Relaxed surfaces of FeCuGa2 (Fm-3m)

Miller indices refer to the conventional cell with roughly a = 5.9 Å. A slab's termination, or an adsorbate's site, needn't be the most stable one. Unless it was free, the lattice is the bulk crystal's, which may come from another functional.

A (110) slab (6 Cu, 6 Fe and 12 Ga atoms), relaxed in RPBE:
24
Lattice="4.2599 0 0 0 6.0417 0 0 0 24.7898" pbc="T T F"
Ga 2.13 1.521 6.873
Ga 2.13 4.521 6.873
Cu 0 3.021 7.024
Fe 0 0 7.104
Cu 2.13 0 9.161
Ga 0 1.529 9.154
Ga 0 4.513 9.154
Fe 2.13 3.021 9.286
Ga 2.13 1.49 11.319
Cu 0 3.021 11.326
Ga 2.13 4.552 11.319
Fe 0 0 11.36
Fe 2.13 3.021 13.43
Cu 2.13 0 13.464
Ga 0 1.531 13.471
Ga 0 4.511 13.471
Fe 0 0 15.504
Ga 2.13 1.492 15.636
Cu 0 3.021 15.629
Ga 2.13 4.55 15.636
Fe 2.13 3.021 17.686
Cu 2.13 0 17.766
Ga 0 1.5 17.917
Ga 0 4.542 17.917

A (110) slab with H added as an adsorbate (12 Cu, 12 Fe, 24 Ga and 1 H atoms, net moment 0.3 μB), relaxed in RPBE with the first 24 atoms held:
49
Lattice="4.2599 6.0417 0 -4.2599 6.0417 0 0 0 24.7898" pbc="T T F"
Ga -2.13 4.521 5.623
Ga 2.13 4.521 5.623
Ga -2.13 7.563 5.623
Ga 2.13 7.563 5.623
Cu 0 3.021 5.774
Cu 0 9.063 5.774
Fe 0 0 5.854
Fe 0 6.042 5.854
Ga 0 1.529 7.904
Ga 0 4.513 7.904
Cu -2.13 6.042 7.911
Cu 2.13 6.042 7.911
Ga 0 7.571 7.904
Ga 0 10.554 7.904
Fe -2.13 3.021 8.036
Fe 2.13 3.021 8.036
Fe 0 0 10.11
Cu 0 3.021 10.076
Ga -2.13 4.552 10.069
Ga 2.13 4.552 10.069
Fe 0 6.042 10.11
Ga -2.13 7.532 10.069
Ga 2.13 7.532 10.069
Cu 0 9.063 10.076
Ga 0.011 1.525 12.23
Fe -2.119 3.03 12.166
Ga 0.014 4.519 12.229
Cu -2.119 6.036 12.212
Cu 2.141 6.038 12.214
Ga 0.011 7.564 12.23
Fe -2.118 9.075 12.188
Ga 0.008 10.562 12.227
Fe -4.254 6.046 14.295
Fe 0.032 6.042 14.299
Ga -2.111 7.53 14.345
Cu 0.026 3.034 14.377
Ga 2.15 4.512 14.412
Ga -2.113 4.55 14.382
Ga 2.145 7.548 14.365
Cu 0.014 9.075 14.372
Fe -2.098 3.085 16.442
Cu 2.17 5.947 16.527
Cu -2.081 6.028 16.519
Fe -2.108 8.865 16.503
Ga -0.088 1.494 16.563
Ga 0.146 7.54 16.573
Ga 0.065 4.487 16.718
Ga 0.003 10.516 16.709
H -2.284 7.503 17.509

A (110) slab with H added as an adsorbate (12 Cu, 12 Fe, 24 Ga and 1 H atoms, net moment 0.7 μB), relaxed in RPBE with the first 24 atoms held:
49
Lattice="4.2599 6.0417 0 -4.2599 6.0417 0 0 0 24.7898" pbc="T T F"
Ga -2.13 4.521 5.623
Ga 2.13 4.521 5.623
Ga -2.13 7.563 5.623
Ga 2.13 7.563 5.623
Cu 0 3.021 5.774
Cu 0 9.063 5.774
Fe 0 0 5.854
Fe 0 6.042 5.854
Ga 0 1.529 7.904
Ga 0 4.513 7.904
Cu -2.13 6.042 7.911
Cu 2.13 6.042 7.911
Ga 0 7.571 7.904
Ga 0 10.554 7.904
Fe -2.13 3.021 8.036
Fe 2.13 3.021 8.036
Fe 0 0 10.11
Cu 0 3.021 10.076
Ga -2.13 4.552 10.069
Ga 2.13 4.552 10.069
Fe 0 6.042 10.11
Ga -2.13 7.532 10.069
Ga 2.13 7.532 10.069
Cu 0 9.063 10.076
Ga 0.002 1.531 12.228
Ga 0.002 4.51 12.227
Cu -2.13 6.042 12.208
Cu 2.13 6.041 12.209
Ga -0.001 7.571 12.228
Fe -2.126 9.063 12.197
Fe 2.129 9.062 12.171
Ga -0.001 10.555 12.229
Fe 0.002 0.005 14.269
Fe 0.003 6.037 14.267
Cu 0.029 3.021 14.401
Ga -2.128 4.53 14.355
Ga 2.132 4.575 14.391
Ga -2.128 7.508 14.389
Ga 2.131 7.554 14.354
Cu -0.025 9.063 14.407
Fe -2.125 9.062 16.414
Fe 2.089 9.063 16.422
Cu -2.141 5.962 16.491
Cu 2.118 6.123 16.491
Ga 0.017 1.543 16.682
Ga 0.018 4.498 16.682
Ga -0.046 7.544 16.675
Ga -0.046 10.582 16.675
H 1.906 3.02 17.936

A (110) slab (12 Cu, 12 Fe and 24 Ga atoms), relaxed in RPBE with the first 24 atoms held:
48
Lattice="4.2599 6.0417 0 -4.2599 6.0417 0 0 0 24.7898" pbc="T T F"
Ga -2.13 4.521 5.623
Ga 2.13 4.521 5.623
Ga -2.13 7.563 5.623
Ga 2.13 7.563 5.623
Cu 0 3.021 5.774
Cu 0 9.063 5.774
Fe 0 0 5.854
Fe 0 6.042 5.854
Ga 0 1.529 7.904
Ga 0 4.513 7.904
Cu -2.13 6.042 7.911
Cu 2.13 6.042 7.911
Ga 0 7.571 7.904
Ga 0 10.554 7.904
Fe -2.13 3.021 8.036
Fe 2.13 3.021 8.036
Fe 0 0 10.11
Cu 0 3.021 10.076
Ga -2.13 4.552 10.069
Ga 2.13 4.552 10.069
Fe 0 6.042 10.11
Ga -2.13 7.532 10.069
Ga 2.13 7.532 10.069
Cu 0 9.063 10.076
Ga -0.001 1.53 12.224
Fe 2.13 3.021 12.183
Ga -0.001 4.511 12.224
Cu -2.131 6.042 12.215
Cu 2.129 6.041 12.215
Ga -0.001 7.571 12.224
Fe 2.129 9.062 12.182
Ga -0.001 10.554 12.225
Fe 0.001 0.002 14.26
Fe 0.002 6.04 14.258
Cu 0.003 3.021 14.384
Ga -2.129 4.547 14.387
Ga 2.131 4.551 14.392
Ga -2.129 7.532 14.39
Ga 2.131 7.536 14.387
Cu -0.001 9.063 14.384
Fe -2.118 9.062 16.441
Fe 2.125 9.063 16.436
Cu -2.126 6.039 16.522
Cu 2.132 6.046 16.523
Ga 0.003 1.509 16.676
Ga 0.003 4.532 16.676
Ga 0.003 7.538 16.674
Ga 0.003 10.588 16.674

A (110) slab with S added as an adsorbate (12 Cu, 12 Fe, 24 Ga and 1 S atoms, net moment 0.1 μB), relaxed in RPBE with the first 24 atoms held:
49
Lattice="4.2599 6.0417 0 -4.2599 6.0417 0 0 0 24.7898" pbc="T T F"
Ga -2.13 4.521 5.623
Ga 2.13 4.521 5.623
Ga -2.13 7.563 5.623
Ga 2.13 7.563 5.623
Cu 0 3.021 5.774
Cu 0 9.063 5.774
Fe 0 0 5.854
Fe 0 6.042 5.854
Ga 0 1.529 7.904
Ga 0 4.513 7.904
Cu -2.13 6.042 7.911
Cu 2.13 6.042 7.911
Ga 0 7.571 7.904
Ga 0 10.554 7.904
Fe -2.13 3.021 8.036
Fe 2.13 3.021 8.036
Fe 0 0 10.11
Cu 0 3.021 10.076
Ga -2.13 4.552 10.069
Ga 2.13 4.552 10.069
Fe 0 6.042 10.11
Ga -2.13 7.532 10.069
Ga 2.13 7.532 10.069
Cu 0 9.063 10.076
Ga 0.001 1.541 12.23
Ga 0.002 4.514 12.227
Cu 2.138 6.025 12.213
Cu -2.132 6.057 12.2
Ga 0.004 7.548 12.239
Fe -2.124 9.068 12.188
Fe 2.129 9.052 12.179
Ga 0.002 10.558 12.23
Fe -0.005 0.013 14.278
Ga -2.155 4.57 14.326
Fe -0.009 5.989 14.319
Cu -0.022 3.063 14.429
Ga 2.13 4.534 14.412
Ga 2.134 7.488 14.355
Ga -2.144 7.592 14.357
Cu 0.014 9.035 14.373
Fe 2.121 9.003 16.355
Cu -2.085 6.196 16.485
Fe -1.882 9.075 16.516
Ga 0.197 10.654 16.521
Cu 2.303 6.13 16.557
Ga 0.097 7.483 16.618
Ga 0.092 1.614 16.708
Ga -0.211 4.522 16.751
S 1.679 4.507 18.118
